Relaxed crystal structures

VSiO3 (C2/c), relaxed in HSE06:
{"group": "C2/c", "cell": {"a": 9.571, "b": 8.979, "c": 4.968, "beta": 100.42}, "sites": [["V", "4e", 0, 0.0942, 0.25], ["V", "4e", 0, 0.7274, 0.25], ["Si", "8f", 0.2009, 0.4105, 0.2912], ["O", "8f", 0.1242, 0.2683, 0.1449], ["O", "8f", 0.1269, 0.0927, 0.6483], ["O", "8f", 0.148, 0.4434, 0.5885]]}

YCrO3 (Pnma), relaxed in HSE06:
{"group": "Pnma", "cell": {"a": 5.51, "b": 7.527, "c": 5.235}, "sites": [["Y", "4c", 0.0663, 0.25, 0.4823], ["Cr", "4a", 0, 0, 0], ["O", "4c", 0.4635, 0.25, 0.606], ["O", "8d", 0.1989, 0.5545, 0.6946]]}
